Relaxed point defects in Si2MoO7 (Cc)

Each is one defect in a periodic cell, named by the atoms that it adds and removes. Nearby atoms may have rearranged, and its site needn't be the most stable one. Unless it was free, the lattice is the bulk crystal's, which may come from another functional.

One O vacancy (Mo10O69Si20), relaxed in r2SCAN+U:
99
Lattice="-2.4623 -7.7745 -7.9254 2.4623 -7.7745 7.9254 -4.509 0 23.7763" pbc="T T T"
O -1.045 -4.331 -2.422
O -0.535 -1.856 -1.703
Mo -3.569 -7.778 -1.637
O -1.04 -11.261 -1.521
O -1.837 -4.926 -0.011
O -3.248 -7.609 0.068
Si -2.25 -4.655 1.523
Si 0.136 -12.432 1.562
O -0.933 -11.225 1.6
O -2.856 -9.465 1.832
O -0.468 -1.71 1.869
O -0.523 -13.765 2.185
O -2.853 -6.015 2.169
Mo -3.499 -7.762 2.289
Si -2.26 -10.852 2.431
O -0.218 -7.776 2.423
O -0.932 -4.261 2.359
Si 0.164 -3.081 2.437
O -1.847 -10.651 3.974
O -3.353 -7.946 4.02
O 0.653 -2.891 3.965
Si -2.275 -10.889 5.505
O -0.942 -4.291 5.5
Si 0.154 -3.108 5.484
O -2.863 -6.065 5.74
O -0.508 -13.84 5.791
O -2.887 -9.518 6.115
O -0.497 -1.762 6.092
Mo -3.515 -7.761 6.218
O -0.183 -7.81 6.209
O -0.965 -11.298 6.348
Mo 1.493 -7.795 6.348
Si 0.131 -12.482 6.395
Si -2.238 -4.698 6.365
O -3.29 -7.57 7.946
O -1.784 -4.96 7.886
O 1.768 -7.611 8.06
Si -2.208 -4.703 9.424
O -3.233 -3.424 9.423
O -0.866 -11.238 9.503
O -2.876 -9.523 9.682
O -5.333 -7.743 9.903
Mo -3.642 -7.761 9.993
O -0.305 -7.772 9.991
O -2.888 -5.972 10.118
Mo 1.354 -7.769 10.244
O -0.883 -4.26 10.236
O -3.201 -12.086 10.296
Si -2.184 -10.806 10.338
O -1.729 -10.587 11.87
O -3.436 -8.008 11.864
O 1.517 -7.93 11.973
O -3.222 -12.085 13.432
Si -2.173 -10.832 13.397
O -0.906 -4.294 13.513
Mo -3.673 -7.82 13.714
O -2.869 -6.057 13.669
O -5.361 -7.823 13.861
O -2.852 -9.542 14.071
O -0.321 -7.79 14.126
O -0.868 -11.285 14.237
Si -2.197 -4.781 14.351
O -3.258 -3.535 14.402
O -3.436 -7.632 15.825
O -4.003 -12.786 15.867
O -1.715 -5.077 15.874
Si -4.437 -12.439 17.388
Si -2.043 -4.745 17.41
Mo -3.361 -7.735 17.542
O -3.165 -3.594 17.474
O -0.24 -7.731 17.891
O -2.586 -9.343 18.004
O -4.947 -7.771 18.111
O -2.639 -6.129 18.108
O -3.151 -11.924 18.207
Si -1.98 -10.835 18.33
O -5.54 -4.298 18.3
Si -4.424 -3.134 18.364
O -1.423 -10.777 19.839
O -3.923 -2.922 19.881
Si -1.987 -10.889 21.341
O -3.182 -11.958 21.385
Si -4.43 -3.173 21.391
O -2.587 -6.175 21.638
O -2.575 -9.408 21.734
O -0.275 -7.768 21.951
O -4.86 -7.79 22.069
Si -4.43 -12.426 22.293
Mo -3.197 -7.778 22.337
Si -1.995 -4.763 22.263
O -3.169 -3.671 22.261
O -3.904 -12.636 23.807
O -2.964 -7.651 24.029
O -3.067 -3.474 25.307
O -2.587 -9.537 25.715
O -2.589 -5.965 26.041
Mo -3.047 -7.782 26.26
O -2.707 -7.963 27.95
O -2.59 -6.012 29.632
